Relaxed structures: amorphous SiO2/HfO2 with an oxide layer of 50% Tc and 50% Ti

Each slab has the added oxide between SiO2 below and HfO2 above. Learned potentials melted, quenched and relaxed it. DFT then relaxed only its middle, for up to 12 steps.

A slab (Hf24O118Si24Tc4Ti4), relaxed in r2SCAN:
174
Lattice="10.5 0 0 0 10.5 0 0 0 31" pbc="T T F"
O 9.397 2.346 5.378
O 0.727 4.237 5.412
O 8.346 4.826 5.385
O 1.41 1.772 5.848
Si 9.644 3.925 5.78
O 10.32 10.194 5.869
O 6.551 6.678 5.992
O 3.377 3.662 6.056
Si 10.37 1.303 6.164
Si 1.814 3.294 6.258
O 2.364 9.515 6.373
Si 7.235 5.285 6.502
O 6.019 4.172 6.647
O 4.699 8.564 6.597
Si 0.819 9.331 6.824
O 4.219 6.012 6.917
Si 4.443 4.417 7.039
Si 5.361 7.169 6.984
O 0.429 7.787 7.152
O 9.6 4.135 7.367
Si 3.451 9.07 7.501
O 9.992 1.498 7.746
O 1.483 3.366 7.856
O 7.773 5.666 8.011
O 2.749 7.837 8.339
O 0.869 9.965 8.324
Si 0.24 4.218 8.485
Si 1.226 7.245 8.501
O 5.928 7.349 8.512
O 4.053 10.207 8.504
O 4.112 3.984 8.564
O 0.948 5.666 8.597
Si 10.428 0.563 8.999
Si 7.224 6.663 9.155
O 8.236 7.894 9.381
O 3.549 1.682 9.649
O 9.296 10.255 9.759
O 10.03 4.191 9.949
O 0.687 7.852 9.894
Si 3.839 0.168 9.998
Si 3.755 3.22 9.957
O 0.592 1.581 10.073
O 6.871 5.889 10.525
Si 8.559 9.027 10.479
O 2.575 9.905 10.63
O 2.357 3.455 10.807
O 5.004 3.36 10.958
O 7.34 9.793 11.136
O 4.977 10.478 11.092
Si 1.243 2.345 11.353
Si 10.176 4.722 11.506
Si 0.35 7.66 11.451
O 9.329 8.199 11.646
O 0.589 6.073 11.765
Si 6.261 0.009 12.061
O 8.781 5.213 12.138
Si 7.211 5.609 12.091
O 0.247 3.347 12.182
Si 2.142 10.011 12.175
O 1.667 1.088 12.352
O 6.472 1.591 12.402
Si 5.625 2.998 12.415
O 1.152 8.74 12.367
O 6.533 4.292 12.725
O 6.719 6.932 12.905
O 3.404 9.674 13.163
O 6.274 9.583 13.397
O 4.483 2.866 13.553
O 4.045 5.403 13.585
Si 6.323 8.068 14.01
O 2.134 3.054 14.365
O 4.721 7.954 14.516
Tc 3.521 4.199 14.625
O 2.026 7.662 14.804
Tc 3.15 8.87 14.877
O 1.929 10.309 14.97
O 7.265 7.859 15.28
Ti 1.751 1.587 15.487
O 2.389 5.284 15.605
O 4.468 3.853 16.015
O 0.195 1.951 16.11
O 9.917 5.747 16.237
O 7.05 5.109 16.361
O 3.523 9.182 16.545
Hf 8.294 6.781 16.647
O 7.024 0.487 16.916
O 2.951 1.569 16.909
Ti 1.039 5.34 16.916
O 9.102 8.345 17.584
O 1.396 3.699 17.745
O 1.061 9.373 17.651
O 9.395 0.489 17.831
O 5.66 2.507 17.886
Ti 6.831 4.408 17.919
Hf 10.081 2.302 18.082
Si 10.009 9.528 18.136
Hf 3.567 3.317 18.157
O 8.358 3.326 18.156
Hf 2.671 10.383 18.223
O 1.341 6.36 18.292
Tc 6.267 0.818 18.355
O 4.931 4.895 18.378
O 4.786 10.434 18.352
O 7.803 6.104 18.511
O 1.272 1.163 18.856
O 7.12 10.175 19.48
O 3.522 2.073 19.668
O 10.088 9.67 19.845
O 3.007 4.503 19.899
O 10.211 4.701 20.033
O 3.209 7.084 20.047
O 6.46 1.84 20.092
O 10.056 7.302 20.13
O 10.011 1.925 20.201
O 2.467 9.876 20.192
O 6.644 4.857 20.28
Hf 1.451 5.872 20.274
Hf 4.696 5.624 20.36
Hf 8.528 5.698 20.385
Ti 0.845 0.471 20.508
Hf 6.547 0.176 21.439
O 4.997 9.463 21.413
Hf 3.158 2.936 21.468
Hf 6.632 3.187 21.611
Hf 10.243 3.256 21.622
Hf 3.381 8.396 21.57
Tc 9.901 8.396 21.568
O 4.754 4.136 21.741
O 1.505 4.216 21.753
O 8.446 4.178 21.81
O 8.487 9.362 21.772
O 1.404 1.628 21.949
O 4.713 6.85 22.014
O 8.676 6.89 22.037
O 1.267 7.027 21.966
O 0.754 9.463 21.976
O 5.041 1.6 22.083
O 8.012 1.552 22.108
O 3.088 2.86 23.669
O 6.588 2.862 23.67
O 10.082 2.864 23.672
O 3.087 8.111 23.682
O 6.589 8.114 23.683
O 10.08 8.115 23.684
O 3.089 0.333 23.867
O 6.59 0.334 23.87
O 10.089 0.335 23.87
O 3.09 5.586 23.873
O 6.591 5.587 23.875
O 10.09 5.588 23.877
Hf 1.339 1.449 24.153
Hf 4.841 1.448 24.153
Hf 8.339 1.452 24.155
Hf 1.34 6.701 24.167
Hf 4.842 6.7 24.166
Hf 8.339 6.704 24.17
Hf 3.09 4.111 25.256
Hf 6.591 4.111 25.258
Hf 10.09 4.112 25.259
Hf 3.09 9.367 25.262
Hf 6.59 9.366 25.265
Hf 10.088 9.368 25.265
O 1.339 2.818 25.624
O 4.839 2.817 25.625
O 8.338 2.819 25.63
O 1.337 8.072 25.637
O 4.838 8.071 25.639
O 8.337 8.072 25.645
O 1.341 0.014 25.684
O 4.838 0.014 25.685
O 8.34 0.015 25.687
O 1.343 5.259 25.69
O 4.84 5.258 25.688
O 8.341 5.26 25.691

A slab (Hf24O118Si24Tc4Ti4), relaxed in r2SCAN:
174
Lattice="10.5 0 0 0 10.5 0 0 0 31" pbc="T T F"
O 6.332 1.3 5.33
O 9.19 0.723 5.351
O 3.861 0.31 5.494
O 1.359 10.039 5.577
O 3.289 8.157 5.757
O 3.444 5.372 5.91
Si 7.74 1.018 6.105
Si 2.856 9.693 6.14
Si 10.483 0.13 6.222
Si 4.929 1.329 6.184
O 4.402 2.863 6.264
Si 3.821 6.833 6.536
O 5.456 6.79 6.554
O 7.414 4.981 6.823
O 1.947 3.514 6.909
Si 3.469 4.04 6.86
O 8.003 7.577 6.92
O 7.447 10.14 6.887
O 0.426 1.409 7.092
O 7.867 2.301 7.091
O 9.841 3.925 7.058
O 9.927 9.384 7.096
Si 6.879 6.454 7.248
Si 0.567 2.962 7.484
Si 8.284 3.799 7.519
Si 8.409 9.022 7.525
O 5.157 0.792 7.718
O 3.045 9.826 7.77
O 3.082 6.84 8.015
O 3.98 4.497 8.365
O 5.314 8.679 8.538
Si 4.472 10.071 8.543
O 6.716 6.516 8.867
O 0.556 2.949 9.102
O 8.104 3.951 9.111
O 8.279 9.181 9.117
Si 3.37 5.747 9.179
Si 5.652 7.473 9.615
O 2.192 5.067 10.028
O 4.232 0.009 10.081
O 10.253 5.434 10.147
O 4.426 6.543 10.105
Si 0.828 4.181 10.165
O 3.551 2.62 10.434
Si 7.761 3.269 10.544
O 6.151 3.349 10.581
Si 7.932 8.706 10.631
O 8.415 1.777 10.703
O 6.431 8.127 10.845
O 8.997 7.58 11.004
Si 3.711 1.123 11.127
Si 10.191 6.588 11.302
Si 4.791 3.175 11.391
O 1.098 7.385 11.453
O 0.671 3.537 11.654
O 7.955 9.922 11.661
O 10.377 0.276 11.864
O 2.417 0.59 11.853
Si 8.818 0.747 11.906
O 8.307 4.021 11.866
O 4.833 1.722 12.192
O 4.461 4.558 12.185
O 3.532 7.185 12.498
Si 1.197 0.15 12.789
Ti 9.869 4.116 12.801
O 9.976 5.901 12.768
Si 1.971 7.657 12.798
O 1.585 9.143 13.284
O 8.527 1.333 13.383
Tc 3.524 5.529 13.505
O 2.593 4.226 14.011
O 1.861 6.51 13.963
O 1.045 1.077 14.095
O 10.198 3.394 14.433
O 6.267 1.022 14.533
O 4.625 5.81 14.715
O 7.98 9.453 14.654
Tc 7.782 0.553 15.06
Si 0.225 2.025 15.119
O 7.574 3.394 15.582
O 9.45 1.218 15.742
O 3.803 8.273 15.944
O 1.232 2.42 16.328
O 3.599 3.788 16.445
O 7.253 0.433 16.846
O 8.893 5.543 16.803
Si 2.043 3.656 16.972
Tc 7.831 4.206 17.024
O 1.175 4.998 17.058
Tc 3.931 7.817 17.544
O 6.3 4.836 17.551
O 3.894 6.113 17.644
Ti 4.505 3.929 18.04
O 8.633 3.167 18.147
O 5.471 8.421 18.134
O 9.776 7.905 18.245
Hf 10.491 6.107 18.283
O 5.512 2.451 18.382
O 2.586 8.546 18.389
O 2.592 3.259 18.497
Hf 6.387 0.586 18.631
O 1.349 6.491 19.738
O 4.864 10.348 19.716
O 4.541 4.614 19.821
O 7.413 9.577 19.764
O 9.353 5.999 19.915
O 7.446 1.588 20.015
O 0.329 4.033 19.953
Hf 9.031 8.169 20.088
O 0.381 1.509 20.169
O 7.219 7.101 20.16
O 3.969 7.343 20.219
O 7.353 4.076 20.289
Hf 1.987 2.869 20.413
Ti 2.147 8.077 20.428
Hf 5.707 8.369 20.437
O 0.501 8.929 20.36
O 3.976 2.249 20.532
Hf 9.141 2.975 20.454
Ti 5.7 3.209 20.719
O 2.548 9.711 21.374
Hf 0.376 5.588 21.476
Hf 0.541 0.121 21.593
Hf 4.094 0.534 21.576
O 2.261 4.481 21.603
Hf 3.977 5.716 21.559
Hf 7.571 5.66 21.582
Hf 7.524 0.305 21.662
O 9.157 9.68 21.676
O 9.252 4.369 21.945
O 5.614 4.444 22.034
O 2.155 7.022 22.038
O 9.254 7.014 22.045
O 5.771 9.69 21.963
O 2.139 1.594 22.078
O 9.12 1.712 22.055
O 5.857 1.782 22.059
O 5.681 6.965 22.069
O 0.471 0.569 23.712
O 3.967 0.569 23.714
O 7.47 0.569 23.713
O 0.471 5.819 23.716
O 3.968 5.819 23.717
O 7.467 5.821 23.717
O 0.468 3.09 23.905
O 3.969 3.091 23.91
O 7.469 3.091 23.908
O 0.468 8.34 23.907
O 3.971 8.343 23.906
O 7.468 8.341 23.91
Hf 2.218 1.973 24.198
Hf 5.718 1.974 24.198
Hf 9.219 1.973 24.197
Hf 2.22 7.223 24.2
Hf 5.717 7.222 24.203
Hf 9.219 7.223 24.202
Hf 0.469 4.556 25.295
Hf 3.968 4.557 25.298
Hf 7.469 4.557 25.296
Hf 0.469 9.808 25.294
Hf 3.97 9.808 25.295
Hf 7.469 9.806 25.296
O 2.217 0.597 25.67
O 5.72 0.591 25.665
O 9.218 0.593 25.666
O 2.216 3.405 25.724
O 5.72 3.402 25.727
O 9.219 3.403 25.725
O 2.218 5.847 25.673
O 5.716 5.842 25.673
O 9.219 5.844 25.67
O 2.22 8.657 25.723
O 5.718 8.651 25.732
O 9.219 8.653 25.728

A slab (Hf24O118Si24Tc4Ti4), relaxed in r2SCAN:
174
Lattice="10.5 0 0 0 10.5 0 0 0 31" pbc="T T F"
O 3.067 4.83 5.402
O 5.625 4.54 5.521
O 4.667 7.1 5.47
O 2.52 8.545 5.597
O 5.421 1.825 5.782
O 1.335 2.779 5.811
Si 4.436 5.567 5.916
O 0.04 7.7 5.931
O 4.965 9.688 5.914
O 0.708 10.421 5.854
O 9.241 5.176 6.042
Si 4.02 8.399 6.206
O 3.071 0.876 6.303
O 7.597 3.036 6.281
Si 1.106 8.886 6.314
Si 1.522 1.25 6.417
Si 5.995 3.208 6.386
Si 2.011 4.146 6.444
Si 4.64 0.647 6.548
Si 10.241 6.297 6.709
O 1.077 5.396 6.897
Si 8.636 4.002 7.011
O 4.352 5.691 7.536
O 9.753 3.099 7.752
O 2.792 3.655 7.797
O 3.855 8.33 7.836
O 5.402 3.393 7.911
O 1.316 8.785 7.941
O 1.115 1.322 7.962
O 5.012 0.699 8.132
O 9.558 6.74 8.129
O 7.817 4.798 8.168
Si 4.153 4.334 8.395
Si 10.461 2.067 8.77
Si 2.661 8.774 8.858
Si 8.626 5.834 9.097
O 3.065 10.207 9.53
Si 4.601 0.273 9.626
O 9.694 0.877 9.6
O 0.613 3.013 9.903
O 3.972 4.548 9.947
O 7.73 6.877 9.953
O 2.446 7.68 10.05
O 5.514 9.509 10.119
O 9.478 5.007 10.169
O 4.821 1.486 10.697
Si 9.922 0.341 11.133
O 10.491 9.335 11.374
Si 0.726 2.963 11.508
Si 3.484 4.473 11.484
Si 7.428 6.957 11.545
O 5.866 7.279 11.639
Si 2.783 7.516 11.641
Si 5.34 8.811 11.57
O 8.436 0.315 11.778
O 2.194 3.55 11.799
Si 9.481 5.261 11.767
O 0.385 1.42 11.903
O 3.244 5.993 11.951
O 10.201 6.667 12.032
O 3.828 8.692 11.994
Si 4.952 2.091 12.222
O 4.671 3.692 12.244
O 7.934 5.57 12.23
O 10.184 3.931 12.335
O 8.137 8.247 12.286
Si 0.105 8.167 12.546
O 6.113 9.758 12.627
O 1.672 7.891 12.712
Si 7.726 9.757 12.753
O 6.391 2.012 12.978
O 3.83 1.271 13.068
O 10.077 8.628 13.996
O 7.973 10.29 14.286
O 1.723 1.396 14.476
O 2.934 9.494 14.455
Ti 6.736 1.271 14.603
Tc 3.193 0.607 14.728
O 4.329 6.37 14.944
O 5.171 0.71 15.104
O 2.874 4.091 15.091
Hf 9.23 9.027 15.762
O 0.081 3.132 15.9
O 7.634 7.987 15.944
O 7.296 2.248 16.006
Tc 3.526 5.351 15.986
O 3.125 0.706 16.54
O 0.195 0.476 16.565
O 2.224 6.191 16.835
O 4.71 8.678 16.836
O 7.267 4.96 16.858
O 10.201 7.82 17.017
O 4.642 4.645 17.149
O 8.143 10.254 17.097
Tc 0.251 2.074 17.166
Hf 6.581 8.808 17.406
Hf 7.234 1.389 17.81
O 5.694 0.232 18.024
O 5.994 6.88 18.042
Ti 1.097 7.3 17.989
Hf 3.659 9.85 18.001
O 1.667 2.513 18.082
O 9.314 2.279 18.201
Tc 6.36 5.098 18.234
O 1.938 8.829 18.179
O 6.4 3.284 18.737
O 7.517 5.586 19.529
O 0.832 6.308 19.506
O 7.153 8.672 19.474
O 3.437 0.558 19.677
O 4.825 5.544 19.729
O 4.203 8.644 19.698
O 7.695 0.993 19.848
O 0.521 0.857 19.943
Hf 2.252 2.137 20.235
Hf 5.681 7.48 20.185
O 4.317 2.876 20.313
Ti 9.474 2.079 20.364
O 0.152 3.434 20.45
Ti 6.09 2.47 20.694
O 8.034 3.253 20.794
Hf 0.854 5.32 21.243
O 2.33 3.836 21.321
O 9.315 9.055 21.337
Hf 7.543 9.956 21.257
Hf 4.126 4.739 21.441
Hf 3.873 9.937 21.365
Hf 7.689 5.058 21.528
O 2.183 8.982 21.511
Hf 0.519 10.022 21.497
O 5.792 8.962 21.656
O 5.923 1.012 21.797
O 2.384 1.053 21.92
O 9.42 1.104 21.925
O 5.954 3.805 21.914
O 9.455 5.935 21.858
O 2.575 6.194 21.893
O 6.037 6.319 21.873
O 0.676 5.081 23.549
O 7.673 5.08 23.549
O 0.675 10.331 23.547
O 4.174 10.329 23.548
O 7.675 10.33 23.546
O 4.173 5.079 23.55
O 0.676 2.358 23.742
O 4.176 2.357 23.743
O 7.675 2.357 23.741
O 0.676 7.607 23.742
O 4.175 7.605 23.745
O 7.676 7.606 23.741
Hf 2.425 1.244 24.032
Hf 5.925 1.244 24.031
Hf 9.426 1.244 24.03
Hf 2.424 6.493 24.034
Hf 5.925 6.493 24.034
Hf 9.426 6.493 24.033
Hf 0.676 3.829 25.131
Hf 4.176 3.828 25.133
Hf 7.675 3.829 25.132
Hf 0.676 9.08 25.132
Hf 4.176 9.079 25.133
Hf 7.676 9.079 25.129
O 2.422 5.124 25.509
O 5.925 5.125 25.508
O 9.425 5.122 25.505
O 2.423 10.374 25.506
O 5.926 10.374 25.505
O 9.424 10.373 25.503
O 2.426 2.682 25.556
O 5.925 2.683 25.556
O 9.425 2.682 25.555
O 2.425 7.932 25.558
O 5.927 7.934 25.555
O 9.425 7.932 25.557

A slab (Hf24O118Si24Tc4Ti4), relaxed in r2SCAN:
174
Lattice="10.5 0 0 0 10.5 0 0 0 31" pbc="T T F"
O 4.816 9.271 5.409
O 5.303 1.534 5.535
O 2.946 6.941 5.632
O 7.318 10.379 5.62
O 1.127 8.597 5.723
O 5.71 4.229 5.836
Si 5.718 0.02 5.983
O 1.994 0.681 6.053
O 5.503 6.865 6.117
Si 4.252 7.87 6.125
O 0.053 6.23 6.199
O 7.854 5.862 6.335
Si 1.434 7.113 6.318
O 9.991 10.393 6.326
Si 5.011 2.874 6.417
O 3.381 3.003 6.383
O 0.699 2.908 6.493
Si 8.499 0.38 6.632
O 8.59 2.023 6.61
Si 6.28 5.552 6.623
Si 1.025 9.971 6.551
Si 2.096 2.129 6.809
Si 9.253 5.872 7.167
Si 9.8 2.844 7.34
O 5.594 0.103 7.606
O 3.852 8.416 7.592
O 9.397 4.352 7.706
O 1.685 7.072 7.938
O 5.571 2.79 7.962
O 1.512 9.627 8.082
O 8.112 10.235 8.075
O 6.005 5.307 8.225
O 2.183 1.842 8.413
O 9.069 6.907 8.431
Si 2.499 8.381 8.473
O 10.091 1.973 8.676
Si 6.66 10.375 8.788
Si 5.738 3.947 9.101
Si 1.009 2.155 9.471
O 6.111 9.184 9.773
O 6.852 1.063 9.872
O 7.088 3.587 9.961
Si 8.839 6.696 10.036
O 1.067 3.659 10.066
O 4.458 4.019 10.06
O 2.765 8.29 10.074
O 1.242 6.24 10.268
O 9.448 5.272 10.526
O 7.3 6.51 10.516
O 1.013 1.135 10.686
Si 7.484 2.236 10.763
Si 0.489 4.945 10.838
O 9.435 8.027 10.775
Si 2.315 7.099 11.108
O 9.023 2.042 11.228
O 3.536 6.087 11.38
Si 6.146 9.121 11.396
Si 4.208 4.64 11.547
Si 10.388 1.328 11.851
O 7.611 9.537 11.911
Si 6.583 6.33 11.968
O 5.706 7.7 12.012
Si 9.143 9.014 12.042
O 5.678 5.012 12.145
O 6.649 2.264 12.191
O 5.093 10.149 12.181
O 10.064 10.299 12.21
O 3.362 3.6 12.438
O 0.735 4.882 12.443
O 1.669 7.504 12.53
O 0.506 2.262 12.982
O 7.627 6.269 13.183
O 2.578 0.06 13.363
O 9.35 8.206 13.411
Ti 1.89 3.427 13.558
Tc 4.085 9.932 13.707
Ti 0.993 6.27 13.818
Tc 7.314 2.345 13.909
O 3.93 8.309 14.042
O 8.145 0.916 14.236
O 8.359 3.635 14.151
Si 8.601 7.014 14.234
O 2.026 5.069 14.532
O 9.857 6.088 14.65
O 2.289 2.458 14.982
O 6.004 2.493 14.952
O 4.784 0.168 15.105
O 1.508 7.763 15.374
O 7.789 7.66 15.459
O 10.031 9.506 16.015
O 2.365 10.243 16.123
Tc 1.166 9.058 16.432
Ti 8.227 9.005 16.649
O 7.148 10.413 16.728
Hf 2.064 2.023 16.906
Hf 5.315 0.243 17.432
O 6.13 3.339 17.403
O 0.508 1.012 17.615
O 7.895 5.436 17.601
O 3.885 1.762 17.71
O 1.725 3.661 17.799
O 8.828 2.878 18.038
O 1.36 8.461 18.02
O 4.903 8.962 18.017
Tc 7.5 3.94 18.217
O 8.616 8.408 18.214
O 5.861 1.053 19.126
Ti 9.925 1.252 19.205
Hf 4.699 2.736 19.573
Hf 1.542 3.836 19.747
O 3.598 4.582 19.73
O 10.479 5.041 19.651
O 10.36 9.988 19.718
O 3.285 10.034 19.829
O 6.751 4.068 19.86
O 8.297 1.17 20.04
Hf 4.853 8.611 20.001
O 6.79 9.229 20.07
O 0.338 2.312 20.223
O 2.917 2.211 20.3
Hf 8.786 8.694 20.283
Hf 1.552 8.971 20.264
O 2.998 7.511 20.478
O 5.41 6.805 20.775
O 8.281 6.819 20.847
O 0.126 7.712 20.91
Hf 6.851 0.467 21.193
O 5.218 1.87 21.338
Hf 3.587 5.778 21.346
Hf 10.135 5.815 21.376
Hf 3.44 0.685 21.508
Hf 6.871 5.522 21.486
O 1.66 4.916 21.702
O 4.998 9.801 21.8
O 8.416 9.768 21.924
O 1.795 9.965 21.922
O 5.116 4.579 21.975
O 8.607 4.559 21.95
O 3.365 0.584 23.549
O 6.861 0.58 23.551
O 10.365 0.579 23.556
O 3.367 5.833 23.557
O 6.863 5.83 23.56
O 10.362 5.829 23.56
O 10.362 8.554 23.747
O 3.36 3.307 23.752
O 6.861 3.306 23.751
O 10.366 3.303 23.751
O 3.361 8.558 23.755
O 6.864 8.553 23.75
Hf 1.613 4.418 24.044
Hf 5.111 4.42 24.045
Hf 8.614 4.419 24.042
Hf 1.611 9.67 24.036
Hf 5.114 9.668 24.038
Hf 8.612 9.669 24.037
Hf 3.362 1.831 25.137
Hf 6.861 1.832 25.135
Hf 10.363 1.833 25.138
Hf 3.362 7.083 25.141
Hf 6.863 7.081 25.142
Hf 10.363 7.086 25.139
O 1.62 0.537 25.51
O 5.114 0.537 25.509
O 8.605 0.541 25.507
O 1.619 5.79 25.514
O 5.113 5.787 25.519
O 8.614 5.789 25.515
O 1.611 2.978 25.57
O 5.108 2.978 25.565
O 8.614 2.98 25.562
O 1.608 8.231 25.564
O 5.114 8.227 25.563
O 8.613 8.231 25.563

A slab (Hf24O118Si24Tc4Ti4), relaxed in r2SCAN:
174
Lattice="10.5 0 0 0 10.5 0 0 0 31" pbc="T T F"
O 3.835 1.949 5.466
O 5.42 7.312 5.465
O 4.566 9.791 5.548
O 7.179 9.641 5.626
O 4.214 4.76 5.713
O 2.009 0.063 5.899
O 2.869 7.014 6.004
O 0.617 8.298 5.956
Si 5.799 8.831 6.031
O 9.753 10.49 5.958
Si 3.579 0.453 6.109
O 0.619 5.64 6.092
Si 4.319 6.324 6.208
O 7.817 1.751 6.315
Si 3.627 3.347 6.312
Si 8.202 0.136 6.438
O 2.006 3.444 6.489
Si 0.658 9.84 6.454
O 9.778 3.491 6.6
Si 1.352 7.005 6.552
Si 0.667 4.243 6.922
Si 8.435 2.931 7.3
O 5.976 8.555 7.624
O 3.978 0.544 7.687
O 4.425 3.103 7.708
O 7.401 4.099 7.823
O 4.625 6.351 7.811
O 8.092 10.269 8.033
O 0.725 9.852 8.063
O 1.272 7.04 8.186
Si 4.677 1.736 8.546
O 0.771 4.534 8.521
Si 5.634 7.336 8.637
O 8.822 2.155 8.667
O 6.238 1.427 8.87
Si 7.788 0.97 9.081
O 6.863 6.361 9.087
Si 6.979 4.746 9.243
Si 1.389 5.777 9.336
O 5.487 4.402 9.645
Si 1.06 9.789 9.595
O 2.863 5.137 9.724
O 3.928 2.451 9.937
O 2.513 9.115 9.946
O 4.983 7.65 10.071
Si 4.039 4.095 10.243
O 1.018 0.767 10.273
O 7.953 4.027 10.341
O 10.371 8.949 10.309
O 7.942 1.154 10.685
O 0.518 6.059 10.694
Si 8.426 2.674 11.161
O 10.035 2.6 11.359
Si 2.941 9.292 11.516
O 3.585 0.265 11.678
Si 0.419 1.292 11.701
O 4.289 4.743 11.769
Ti 4.991 6.919 11.811
Si 10.471 9.06 11.931
Si 10.438 6.18 12.241
O 9.992 0.068 12.339
O 3.86 8.242 12.312
O 1.544 9.091 12.332
O 6.522 7.391 12.504
O 9.838 7.692 12.489
O 7.828 2.896 12.645
O 1.625 1.695 12.697
O 9.215 5.187 12.668
Si 3.138 1.137 12.989
O 1.19 5.957 13.218
O 4.114 2.367 13.303
Si 8.149 4.25 13.482
O 6.671 4.926 13.711
Hf 4.588 4.226 13.76
O 4.679 6.372 13.777
O 3.146 0.021 14.164
Ti 6.224 7.034 14.398
O 8.074 8.181 14.483
O 2.953 4.753 14.696
Si 1.873 5.962 14.7
O 8.614 3.877 14.983
O 2.452 7.458 15.027
Ti 3.504 8.969 15.04
O 5.361 8.543 15.28
O 10.027 9.963 15.288
O 5.485 3.449 15.651
O 0.749 5.643 15.829
Tc 8.803 8.961 15.819
O 6.78 6.249 15.997
O 3.306 1.962 16.416
Hf 7.302 4.407 16.36
O 3.549 9.705 16.644
O 7.555 9.883 16.589
O 9.462 7.749 16.887
O 5.593 1.086 17.133
Tc 4.67 2.625 17.097
Hf 5.46 9.474 17.321
Hf 10.465 5.919 17.576
O 3.872 4.111 17.717
O 8.851 4.701 17.658
O 6.613 3.377 18.045
O 4.122 7.834 18.095
O 1.553 7.257 18.205
O 6.693 8.289 18.516
O 1.021 4.976 18.98
O 4.887 10.148 19.125
O 4.249 2.226 19.165
O 1.662 2.265 19.323
O 9.446 6.653 19.325
Tc 2.872 7.617 19.276
O 9.175 2.199 19.483
Hf 8.125 3.825 19.452
O 6.743 5.771 19.507
O 2.494 9.307 19.518
Hf 2.819 3.959 19.567
O 3.562 5.884 19.599
Ti 7.714 7.332 19.61
O 0.13 9.451 19.77
Hf 2.962 0.695 19.872
O 8.061 9.325 20.276
O 4.4 7.854 20.735
Hf 0.178 2.37 20.791
Hf 0.243 5.877 20.833
Hf 5.77 9.483 20.79
Hf 5.504 2.298 20.91
O 9.545 4.256 20.901
Hf 5.233 5.947 20.852
O 4.324 4.041 21.005
O 1.791 7.223 20.959
Tc 9.639 9.414 21.099
O 6.907 3.772 21.152
O 4.274 0.64 21.331
O 6.788 0.733 21.284
O 1.601 0.807 21.324
O 1.575 4.11 21.285
O 6.782 7.544 21.292
O 9.534 0.587 21.615
O 9.606 7.678 21.62
O 0.424 2.36 22.934
O 5.67 2.375 22.933
O 0.428 5.862 22.936
O 5.673 5.865 22.933
O 0.421 9.368 22.929
O 5.671 9.363 22.926
O 2.948 2.369 23.133
O 8.198 2.369 23.128
O 2.951 5.867 23.129
O 8.203 5.863 23.122
O 2.948 9.368 23.121
O 8.195 9.364 23.132
Hf 1.833 0.617 23.415
Hf 7.086 0.617 23.415
Hf 1.835 4.117 23.42
Hf 7.082 4.118 23.418
Hf 1.836 7.618 23.413
Hf 7.085 7.612 23.414
Hf 4.419 2.369 24.519
Hf 9.669 2.364 24.517
Hf 4.421 5.868 24.518
Hf 9.668 5.863 24.516
Hf 4.419 9.367 24.509
Hf 9.671 9.364 24.514
O 0.462 0.612 24.888
O 3.272 0.616 24.94
O 5.712 0.619 24.881
O 8.522 0.618 24.942
O 0.462 4.113 24.89
O 3.272 4.12 24.95
O 5.713 4.12 24.893
O 8.521 4.117 24.944
O 0.463 7.619 24.883
O 3.272 7.621 24.94
O 5.713 7.618 24.886
O 8.522 7.61 24.942
